Relaxed surfaces of LiAl3Ge2Na6O12 (P2/m)

Miller indices refer to the conventional cell with roughly a = 5.0 Å, b = 8.7 Å, c = 5.6 Å, beta = 107.5°. A slab's termination, or an adsorbate's site, needn't be the most stable one. Unless it was free, the lattice is the bulk crystal's, which may come from another functional.

A (131) slab (15 Al, 10 Ge, 5 Li, 30 Na and 60 O atoms), relaxed in r2SCAN:
120
Lattice="8.4884 0 0 3.2237 12.78 0 0 0 23.7611" pbc="T T F"
Na 1.563 2.434 7.276
O 7.606 2.402 7.303
Na 3.62 4.438 7.286
Na 7.496 8.83 7.339
Na 8.163 0.178 7.382
O 4.076 2.067 7.358
O 1.433 4.86 7.434
Na 5.629 6.618 7.377
O 3.17 6.976 7.448
Na 9.458 10.903 7.396
O 7.019 11.149 7.407
O 5.144 9.007 7.511
O 5.812 0.349 7.644
Li 7.865 4.473 7.642
Ge 5.889 2.269 7.748
O 2.002 0.083 7.786
Al 3.961 0.201 7.78
O 5.758 4.278 7.829
O 7.971 6.641 7.8
Ge 9.836 6.61 7.783
O 9.854 8.628 7.815
Al 3.324 8.796 7.815
O 3.32 10.688 7.758
Al 5.237 10.854 7.787
O 3.804 0.21 9.603
O 5.915 2.447 9.61
O 3.2 8.842 9.648
Na 8.154 2.256 9.677
Na 1.666 4.332 9.671
Ge 5.844 4.397 9.698
O 7.725 4.624 9.686
Na 3.621 6.521 9.739
Al 7.797 6.529 9.735
O 9.786 6.711 9.656
Na 7.517 10.735 9.693
O 5.154 10.941 9.653
Na 6.256 0.113 9.826
Ge 1.928 0.183 9.75
Li 3.898 2.282 9.848
Na 5.581 8.633 9.753
Al 9.754 8.684 9.771
Al 3.223 10.809 9.795
O 3.306 12.689 9.751
O 1.862 2.074 9.916
O 5.887 6.37 9.885
O 7.88 8.45 9.926
O 9.808 10.599 9.896
O 3.992 4.329 9.968
O 2.023 0.227 11.675
O 5.832 4.448 11.726
O 7.753 6.582 11.696
O 9.741 8.682 11.733
O 3.14 10.711 11.686
Ge 1.941 2.132 11.849
Li 0 0 11.881
Na 4.244 0 11.881
Na 6.194 2.108 11.855
O 3.806 2.357 11.856
Al 3.907 4.265 11.868
Na 8.141 4.293 11.876
Na 1.612 6.39 11.881
Al 5.856 6.39 11.881
Na 3.571 8.487 11.885
Al 7.805 8.515 11.893
O 7.906 10.423 11.905
Ge 9.771 10.648 11.912
Na 5.518 10.672 11.906
O 1.971 4.098 12.028
O 5.88 8.332 12.035
O 8.572 2.069 12.075
O 3.959 6.198 12.065
O 9.69 12.553 12.086
O 3.832 4.329 13.835
O 7.72 8.451 13.793
O 9.85 10.706 13.845
O 1.904 2.181 13.865
O 5.825 6.41 13.876
Li 7.814 10.498 13.913
Na 5.456 12.667 13.935
O 8.406 0.091 14.01
Al 8.489 1.971 13.967
Al 1.958 4.096 13.99
Na 6.131 4.146 14.009
Al 3.915 6.251 14.026
Na 8.091 6.259 14.022
Ge 9.784 12.597 14.011
O 6.558 1.839 14.108
Na 4.195 2.045 14.068
O 8.512 3.938 14.113
O 1.926 6.069 14.105
O 3.987 8.156 14.075
Ge 5.869 8.383 14.063
Na 10.046 8.448 14.09
Na 3.558 10.524 14.084
O 5.797 10.333 14.151
O 7.908 12.57 14.158
Al 8.388 3.984 15.946
O 1.858 4.152 15.946
O 5.954 8.502 15.933
Al 6.475 1.926 15.974
O 8.392 2.092 16.003
O 3.741 6.139 15.961
Ge 1.876 6.17 15.979
Ge 5.823 10.511 16.013
Al 7.751 12.579 15.981
O 9.71 12.697 15.975
Li 3.847 8.307 16.12
O 5.9 12.431 16.117
O 6.569 3.773 16.25
O 8.542 5.804 16.313
O 10.279 7.92 16.327
O 4.693 1.631 16.354
Na 2.254 1.877 16.366
Na 4.216 3.95 16.423
Na 6.084 6.162 16.384
O 7.637 10.713 16.403
Na 3.549 12.602 16.379
Na 8.092 8.342 16.475
Na 10.15 10.346 16.486
O 4.107 10.378 16.458
